Relaxed surfaces of NiTa2O6 (P42/mnm)

Miller indices refer to the conventional cell with roughly a = 4.7 Å, c = 9.2 Å. A slab's termination, or an adsorbate's site, needn't be the most stable one. Unless it was free, the lattice is the bulk crystal's, which may come from another functional.

A (110) slab (24 Ni, 144 O and 48 Ta atoms), relaxed in r2SCAN+U with the first 72 atoms held:
216
Lattice="9.1142 0 0 0 13.3794 0 0 0 34.3388" pbc="T T F"
O 1.591 3.345 14.14
O 7.524 3.345 14.14
O 1.591 10.035 14.14
O 7.524 10.035 14.14
O 4.557 3.345 14.226
O 4.557 10.035 14.226
Ta 1.536 0 15.497
Ni 4.557 0 15.497
Ta 7.578 0 15.497
O 0 1.271 15.497
O 2.966 1.357 15.497
O 6.148 1.357 15.497
Ni 0 3.345 15.497
Ta 3.021 3.345 15.497
Ta 6.094 3.345 15.497
O 2.966 5.332 15.497
O 6.148 5.332 15.497
O 0 5.418 15.497
Ta 1.536 6.69 15.497
Ni 4.557 6.69 15.497
Ta 7.578 6.69 15.497
O 0 7.961 15.497
O 2.966 8.047 15.497
O 6.148 8.047 15.497
Ni 0 10.035 15.497
Ta 3.021 10.035 15.497
Ta 6.094 10.035 15.497
O 2.966 12.022 15.497
O 6.148 12.022 15.497
O 0 12.108 15.497
O 4.557 3.345 16.768
O 4.557 10.035 16.768
O 1.591 3.345 16.854
O 7.524 3.345 16.854
O 1.591 10.035 16.854
O 7.524 10.035 16.854
O 1.591 0 17.485
O 7.524 0 17.485
O 1.591 6.69 17.485
O 7.524 6.69 17.485
O 4.557 0 17.57
O 4.557 6.69 17.57
Ni 0 0 18.842
Ta 3.021 0 18.842
Ta 6.094 0 18.842
O 2.966 1.988 18.842
O 6.148 1.988 18.842
O 0 2.073 18.842
Ta 1.536 3.345 18.842
Ni 4.557 3.345 18.842
Ta 7.578 3.345 18.842
O 0 4.616 18.842
O 2.966 4.702 18.842
O 6.148 4.702 18.842
Ni 0 6.69 18.842
Ta 3.021 6.69 18.842
Ta 6.094 6.69 18.842
O 2.966 8.677 18.842
O 6.148 8.677 18.842
O 0 8.763 18.842
Ta 1.536 10.035 18.842
Ni 4.557 10.035 18.842
Ta 7.578 10.035 18.842
O 0 11.306 18.842
O 2.966 11.392 18.842
O 6.148 11.392 18.842
O 4.557 0 20.113
O 4.557 6.69 20.113
O 1.591 0 20.199
O 7.524 0 20.199
O 1.591 6.69 20.199
O 7.524 6.69 20.199
O 4.557 3.345 7.442
O 4.557 10.035 7.442
O 1.565 3.345 7.492
O 7.549 3.345 7.492
O 1.565 10.035 7.492
O 7.549 10.035 7.492
O 2.947 1.281 8.645
O 6.167 1.281 8.645
Ta 3.005 3.345 8.575
Ta 6.109 3.345 8.575
O 2.947 5.408 8.646
O 6.168 5.408 8.646
O 2.947 7.971 8.645
O 6.167 7.971 8.645
Ta 3.005 10.035 8.575
Ta 6.109 10.035 8.575
O 2.947 12.098 8.646
O 6.168 12.098 8.646
O 0 1.225 8.667
Ni 0 3.345 8.694
O 0 5.464 8.668
O 0 7.915 8.667
Ni 0 10.034 8.694
O 0 12.154 8.668
Ni 4.557 0 8.915
Ni 4.557 6.69 8.915
Ta 1.546 0 8.985
Ta 7.569 0 8.985
Ta 1.546 6.69 8.985
Ta 7.569 6.69 8.985
O 4.557 3.344 10.019
O 4.557 10.034 10.019
O 1.633 3.344 10.166
O 7.482 3.344 10.166
O 1.633 10.034 10.166
O 7.482 10.034 10.166
O 1.552 0 10.828
O 7.562 0 10.828
O 1.552 6.69 10.828
O 7.562 6.69 10.828
O 4.557 0 10.92
O 4.557 6.69 10.92
Ni 4.557 3.345 12.012
Ni 4.557 10.034 12.012
O 0 2.067 12.139
Ta 1.536 3.345 12.081
Ta 7.578 3.345 12.081
O 0 4.622 12.138
O 0 8.757 12.139
Ta 1.536 10.034 12.081
Ta 7.578 10.034 12.081
O 0 11.312 12.138
Ni 0 0 12.221
Ta 3.047 0 12.236
Ta 6.067 0 12.236
O 2.961 1.958 12.154
O 6.153 1.958 12.154
O 2.961 4.732 12.153
O 6.153 4.732 12.153
Ni 0 6.689 12.221
Ta 3.047 6.69 12.236
Ta 6.067 6.69 12.236
O 2.961 8.648 12.154
O 6.153 8.648 12.154
O 2.961 11.422 12.153
O 6.153 11.422 12.153
O 1.574 0 13.505
O 4.557 0 13.468
O 7.541 0 13.505
O 1.574 6.689 13.505
O 4.557 6.689 13.468
O 7.541 6.689 13.505
O 1.574 3.345 20.833
O 7.54 3.345 20.833
O 1.574 10.035 20.833
O 7.54 10.035 20.833
O 4.557 3.345 20.871
O 4.557 10.035 20.871
Ni 0 3.345 22.118
Ta 3.047 3.345 22.103
Ta 6.067 3.345 22.103
Ni 0 10.034 22.118
Ta 3.047 10.035 22.103
Ta 6.067 10.035 22.103
O 0 1.277 22.2
O 2.961 1.387 22.185
O 6.153 1.387 22.185
O 2.961 5.303 22.186
O 6.153 5.303 22.186
O 0 5.412 22.2
O 0 7.967 22.2
O 2.961 8.077 22.185
O 6.153 8.077 22.185
O 2.961 11.992 22.186
O 6.153 11.992 22.186
O 0 12.102 22.2
Ta 1.536 0 22.258
Ni 4.557 0 22.327
Ta 7.578 0 22.258
Ta 1.536 6.69 22.258
Ni 4.557 6.69 22.327
Ta 7.578 6.69 22.258
O 4.557 3.345 23.419
O 4.557 10.034 23.419
O 1.552 3.345 23.511
O 7.563 3.345 23.511
O 1.552 10.034 23.511
O 7.563 10.034 23.511
O 1.633 0 24.173
O 7.482 0 24.173
O 1.633 6.69 24.173
O 7.482 6.69 24.173
O 4.557 0 24.32
O 4.557 6.69 24.32
Ta 1.546 3.345 25.354
Ni 4.557 3.345 25.424
Ta 7.569 3.345 25.354
Ta 1.546 10.035 25.354
Ni 4.557 10.035 25.424
Ta 7.569 10.035 25.354
Ni 0 0 25.646
Ni 0 6.69 25.646
O 0 2.119 25.672
O 2.947 2.064 25.694
O 6.168 2.064 25.694
O 0 4.571 25.672
O 2.947 4.626 25.693
O 6.168 4.626 25.693
O 0 8.809 25.672
O 2.947 8.754 25.694
O 6.168 8.754 25.694
O 0 11.26 25.672
O 2.947 11.316 25.693
O 6.168 11.316 25.693
Ta 3.005 0 25.764
Ta 6.109 0 25.764
Ta 3.005 6.69 25.764
Ta 6.109 6.69 25.764
O 1.565 0 26.847
O 7.549 0 26.847
O 1.565 6.689 26.847
O 7.549 6.689 26.847
O 4.557 0 26.896
O 4.557 6.69 26.896
